Relaxed structures: P-3m1 PtSe2(0001) on Fm-3m KH(110)

13 cells of PtSe2(0001) on 7 of KH(110), with [5-4-10] along [1-11]; the film is strained by +1.4% and −1.5% in the plane and +0.2% along its normal. The learned potential PET-MAD placed the film on the substrate, for up to three pairs of terminations. DFT then relaxed up to 6 Å on each side of the interface, with the rest of the substrate held and the rest of the film rigid, and the same atoms of each slab alone.

The interface (70 H, 70 K, 39 Pt and 78 Se atoms), relaxed in r2SCAN+rVV10:
257
Lattice="-7.9528 5.6235 0 -11.9292 -11.247 0 0 0 48" pbc="T T F"
K -13.916 -8.435 7.101
K -9.94 -8.435 7.101
K -13.916 -2.812 7.101
K -9.94 -2.812 7.101
K -5.963 -2.812 7.101
K -9.94 2.812 7.101
K -5.963 2.812 7.101
H -17.89 -5.622 7.233
H -13.913 -5.622 7.233
H -9.937 -5.622 7.233
H -13.913 0.001 7.233
H -9.937 0.001 7.233
H -5.96 0.001 7.233
H -1.984 0.001 7.233
H -11.935 -8.435 8.973
H -15.912 -2.812 8.973
H -11.935 -2.812 8.973
H -7.959 -2.812 8.973
H -3.983 -2.812 8.973
H -7.959 2.812 8.973
H -3.983 2.812 8.973
K -19.872 -5.617 9.062
K -15.895 -5.617 9.062
K -11.919 -5.617 9.062
K -7.943 -5.617 9.062
K -11.919 0.006 9.062
K -7.943 0.006 9.062
K -3.966 0.006 9.062
K -13.932 -8.436 11.037
K -9.955 -8.436 11.037
K -13.932 -2.812 11.037
K -9.955 -2.812 11.037
K -5.979 -2.812 11.037
K -9.955 2.811 11.037
K -5.979 2.811 11.037
H -17.893 -5.624 11.095
H -13.917 -5.624 11.095
H -9.941 -5.624 11.095
H -5.964 -5.624 11.095
H -9.941 0 11.095
H -5.964 0 11.095
H -1.988 0 11.095
H -11.929 -8.435 13.027
K -15.906 -5.623 13.027
K -11.929 -5.623 13.027
K -7.953 -5.623 13.027
H -15.906 -2.812 13.027
H -11.929 -2.812 13.027
H -7.953 -2.812 13.027
H -3.976 -2.812 13.027
K -11.929 0 13.027
K -7.953 0 13.027
K -3.976 0 13.027
K 0 0 13.027
H -7.953 2.812 13.027
H -3.976 2.812 13.027
K -13.917 -8.435 15.015
K -9.941 -8.435 15.015
H -17.894 -5.623 15.015
H -13.917 -5.623 15.015
H -9.941 -5.623 15.015
H -5.965 -5.623 15.015
K -13.917 -2.812 15.015
K -9.941 -2.812 15.015
K -5.965 -2.812 15.015
H -9.941 0 15.015
H -5.965 0 15.015
H -1.988 0 15.015
K -9.941 2.812 15.015
K -5.965 2.812 15.015
H -11.929 -8.435 17.003
K -15.906 -5.623 17.003
K -11.929 -5.623 17.003
K -7.953 -5.623 17.003
H -15.906 -2.812 17.003
H -11.929 -2.812 17.003
H -7.953 -2.812 17.003
H -3.976 -2.812 17.003
K -11.929 0 17.003
K -7.953 0 17.003
K -3.976 0 17.003
K 0 0 17.003
H -7.953 2.812 17.003
H -3.976 2.812 17.003
K -13.917 -8.435 18.991
K -9.941 -8.435 18.991
H -17.894 -5.623 18.991
H -13.917 -5.623 18.991
H -9.941 -5.623 18.991
H -5.965 -5.623 18.991
K -13.917 -2.812 18.991
K -9.941 -2.812 18.991
K -5.965 -2.812 18.991
H -9.941 0 18.991
H -5.965 0 18.991
H -1.988 0 18.991
K -9.941 2.812 18.991
K -5.965 2.812 18.991
K -11.934 -5.635 20.948
K -7.944 -5.627 20.937
H -15.92 -2.822 20.913
H -11.926 -2.813 20.893
H -7.93 -2.804 20.913
K -11.913 0.01 20.95
H -11.951 -8.447 20.952
K -15.92 -5.633 20.969
H -3.958 -2.798 20.958
K -7.94 0.015 20.977
K -3.976 0.01 20.988
K -0.011 -0.002 20.984
H -7.953 2.822 20.989
H -3.994 2.811 20.982
K -9.928 -2.825 22.847
K -9.959 -8.41 22.933
H -9.906 -5.617 22.91
K -13.919 -2.807 22.854
K -5.945 -2.833 22.934
H -13.887 -0.009 22.915
K -13.947 -8.403 23.017
H -17.89 -5.601 23.027
H -13.891 -5.603 22.962
H -9.939 -0.019 22.971
H -5.988 -0.013 23.031
K -9.943 2.796 23.03
H -2.013 0.005 23.055
K -5.988 2.826 23.066
H -11.93 -2.827 24.597
H -7.974 -2.888 24.658
H -15.898 -2.742 24.66
H -11.935 -8.341 24.768
K -11.807 -5.552 24.814
K -7.886 -5.636 24.791
H -4.007 -2.916 24.812
K -11.943 -0.113 24.838
K -11.927 -11.142 24.885
H -15.926 -8.393 24.866
K -15.805 -5.499 24.857
K -8.033 -0.105 24.903
K -4.054 0.009 24.916
H -7.986 2.76 24.89
Se -8.048 -2.416 27.65
Se -11.095 -9.355 27.689
Se -16.933 -6.74 27.695
Se -13.272 -6.309 27.691
Se -9.596 -5.878 27.672
Se -5.911 -5.45 27.659
Se -15.385 -3.307 27.675
Se -11.718 -2.866 27.658
Se -4.377 -1.977 27.654
Se -10.174 0.605 27.661
Se -6.493 1.039 27.677
Se -2.827 1.469 27.69
Se -8.662 4.078 27.676
Pt -14.971 -7.622 28.992
Pt -11.3 -7.19 28.981
Pt -7.626 -6.76 28.968
Pt -17.105 -4.599 29.027
Pt -13.436 -4.163 29.01
Pt -9.764 -3.728 28.985
Pt -6.092 -3.295 28.965
Pt -11.901 -0.704 28.969
Pt -8.226 -0.27 28.987
Pt -4.556 0.161 29.01
Pt -0.89 0.592 29.026
Pt -10.375 2.76 28.966
Pt -6.709 3.193 28.984
Se -13.011 -8.475 30.295
Se -9.343 -8.047 30.28
Se -18.82 -5.922 30.306
Se -15.143 -5.481 30.309
Se -11.468 -5.043 30.293
Se -7.798 -4.604 30.271
Se -13.626 -1.999 30.264
Se -9.954 -1.579 30.259
Se -6.281 -1.161 30.268
Se -2.61 -0.735 30.287
Se -12.088 1.46 30.266
Se -8.425 1.9 30.282
Se -4.755 2.338 30.298
Se -11.018 -9.391 32.98
Se -16.829 -6.796 32.98
Se -13.159 -6.363 32.98
Se -9.489 -5.931 32.98
Se -15.3 -3.335 32.98
Se -11.63 -2.903 32.98
Se -7.959 -2.47 32.98
Se -4.289 -2.037 32.98
Se -13.771 0.126 32.98
Se -10.1 0.558 32.98
Se -6.43 0.991 32.98
Se -2.759 1.423 32.98
Se -8.571 4.019 32.98
Pt -14.88 -7.668 34.286
Pt -11.209 -7.235 34.286
Pt -7.539 -6.802 34.286
Pt -17.021 -4.64 34.286
Pt -13.35 -4.207 34.286
Pt -9.68 -3.775 34.286
Pt -6.009 -3.342 34.286
Pt -11.821 -0.746 34.286
Pt -8.151 -0.314 34.286
Pt -4.48 0.119 34.286
Pt -0.81 0.551 34.286
Pt -10.292 2.714 34.286
Pt -6.621 3.147 34.286
Se -12.928 -8.541 35.589
Se -9.257 -8.109 35.589
Se -18.74 -5.946 35.589
Se -15.069 -5.513 35.589
Se -11.398 -5.081 35.589
Se -7.728 -4.648 35.589
Se -13.54 -2.053 35.589
Se -9.869 -1.62 35.589
Se -6.199 -1.187 35.589
Se -2.528 -0.755 35.589
Se -12.01 1.408 35.589
Se -8.34 1.841 35.589
Se -4.669 2.273 35.589
Se -10.942 -9.447 38.292
Se -16.754 -6.851 38.292
Se -13.083 -6.419 38.292
Se -9.413 -5.986 38.292
Se -15.224 -3.391 38.292
Se -11.554 -2.958 38.292
Se -7.883 -2.526 38.292
Se -4.213 -2.093 38.292
Se -13.695 0.07 38.292
Se -10.024 0.502 38.292
Se -6.354 0.935 38.292
Se -2.683 1.367 38.292
Se -8.495 3.963 38.292
Pt -14.799 -7.726 39.581
Pt -11.129 -7.294 39.581
Pt -7.458 -6.861 39.581
Pt -16.94 -4.698 39.581
Pt -13.27 -4.265 39.581
Pt -9.599 -3.833 39.581
Pt -5.929 -3.4 39.581
Pt -11.74 -0.805 39.581
Pt -8.07 -0.372 39.581
Pt -4.399 0.06 39.581
Pt -0.729 0.493 39.581
Pt -10.211 2.656 39.581
Pt -6.54 3.088 39.581
Se -12.846 -8.601 40.889
Se -9.175 -8.169 40.889
Se -18.658 -6.006 40.889
Se -14.987 -5.573 40.889
Se -11.317 -5.141 40.889
Se -7.646 -4.708 40.889
Se -13.458 -2.113 40.889
Se -9.787 -1.68 40.889
Se -6.117 -1.247 40.889
Se -2.446 -0.815 40.889
Se -11.928 1.348 40.889
Se -8.258 1.781 40.889
Se -4.587 2.213 40.889

The strained slab of P-3m1 PtSe2(0001) alone (39 Pt and 78 Se atoms), relaxed in r2SCAN+rVV10:
117
Lattice="-7.9528 5.6235 0 -11.9292 -11.247 0 0 0 26.88" pbc="T T F"
Se -11.101 -9.343 6.837
Se -16.912 -6.747 6.837
Se -13.242 -6.315 6.837
Se -9.571 -5.882 6.837
Se -5.901 -5.449 6.837
Se -15.383 -3.287 6.838
Se -11.712 -2.854 6.837
Se -8.041 -2.421 6.836
Se -4.371 -1.988 6.838
Se -10.183 0.607 6.838
Se -6.512 1.04 6.837
Se -2.841 1.472 6.836
Se -8.653 4.066 6.837
Pt -14.959 -7.623 8.147
Pt -11.289 -7.19 8.147
Pt -7.618 -6.757 8.147
Pt -17.101 -4.594 8.147
Pt -13.43 -4.162 8.147
Pt -9.758 -3.729 8.147
Pt -6.089 -3.296 8.147
Pt -11.9 -0.701 8.147
Pt -8.229 -0.268 8.147
Pt -4.559 0.166 8.146
Pt -0.888 0.596 8.147
Pt -10.371 2.76 8.147
Pt -6.7 3.193 8.147
Se -13.006 -8.498 9.434
Se -9.336 -8.066 9.435
Se -18.818 -5.902 9.435
Se -15.148 -5.47 9.434
Se -11.476 -5.037 9.434
Se -7.806 -4.605 9.435
Se -13.618 -2.009 9.434
Se -9.947 -1.576 9.434
Se -6.276 -1.143 9.434
Se -2.607 -0.711 9.434
Se -12.088 1.451 9.434
Se -8.417 1.884 9.434
Se -4.748 2.317 9.435
Se -11.024 -9.39 12.136
Se -16.836 -6.794 12.136
Se -13.165 -6.362 12.136
Se -9.495 -5.929 12.136
Se -15.306 -3.334 12.136
Se -11.636 -2.901 12.136
Se -7.965 -2.469 12.136
Se -4.295 -2.036 12.136
Se -13.777 0.127 12.136
Se -10.107 0.559 12.136
Se -6.436 0.992 12.136
Se -2.766 1.425 12.136
Se -8.577 4.02 12.136
Pt -14.886 -7.666 13.441
Pt -11.216 -7.234 13.441
Pt -7.545 -6.801 13.441
Pt -17.027 -4.638 13.441
Pt -13.357 -4.206 13.441
Pt -9.686 -3.773 13.441
Pt -6.016 -3.341 13.441
Pt -11.828 -0.745 13.441
Pt -8.157 -0.313 13.441
Pt -4.486 0.12 13.441
Pt -0.816 0.553 13.441
Pt -10.298 2.715 13.441
Pt -6.628 3.148 13.441
Se -12.934 -8.54 14.744
Se -9.264 -8.107 14.744
Se -18.746 -5.944 14.744
Se -15.075 -5.512 14.744
Se -11.405 -5.079 14.744
Se -7.734 -4.647 14.744
Se -13.546 -2.051 14.744
Se -9.876 -1.619 14.744
Se -6.205 -1.186 14.744
Se -2.534 -0.754 14.744
Se -12.017 1.409 14.744
Se -8.346 1.842 14.744
Se -4.676 2.274 14.744
Se -10.948 -9.446 17.448
Se -16.76 -6.85 17.448
Se -13.09 -6.418 17.448
Se -9.419 -5.985 17.448
Se -15.231 -3.39 17.448
Se -11.56 -2.957 17.448
Se -7.89 -2.525 17.448
Se -4.219 -2.092 17.448
Se -13.701 0.071 17.448
Se -10.031 0.504 17.448
Se -6.36 0.936 17.448
Se -2.69 1.369 17.448
Se -8.501 3.964 17.448
Pt -14.806 -7.725 18.736
Pt -11.135 -7.292 18.736
Pt -7.464 -6.86 18.736
Pt -16.947 -4.697 18.736
Pt -13.276 -4.264 18.736
Pt -9.606 -3.832 18.736
Pt -5.935 -3.399 18.736
Pt -11.747 -0.804 18.736
Pt -8.076 -0.371 18.736
Pt -4.406 0.061 18.736
Pt -0.735 0.494 18.736
Pt -10.217 2.657 18.736
Pt -6.547 3.09 18.736
Se -12.852 -8.6 20.044
Se -9.182 -8.168 20.044
Se -18.664 -6.005 20.044
Se -14.993 -5.572 20.044
Se -11.323 -5.139 20.044
Se -7.652 -4.707 20.044
Se -13.464 -2.111 20.044
Se -9.794 -1.679 20.044
Se -6.123 -1.246 20.044
Se -2.453 -0.814 20.044
Se -11.935 1.349 20.044
Se -8.264 1.782 20.044
Se -4.594 2.214 20.044
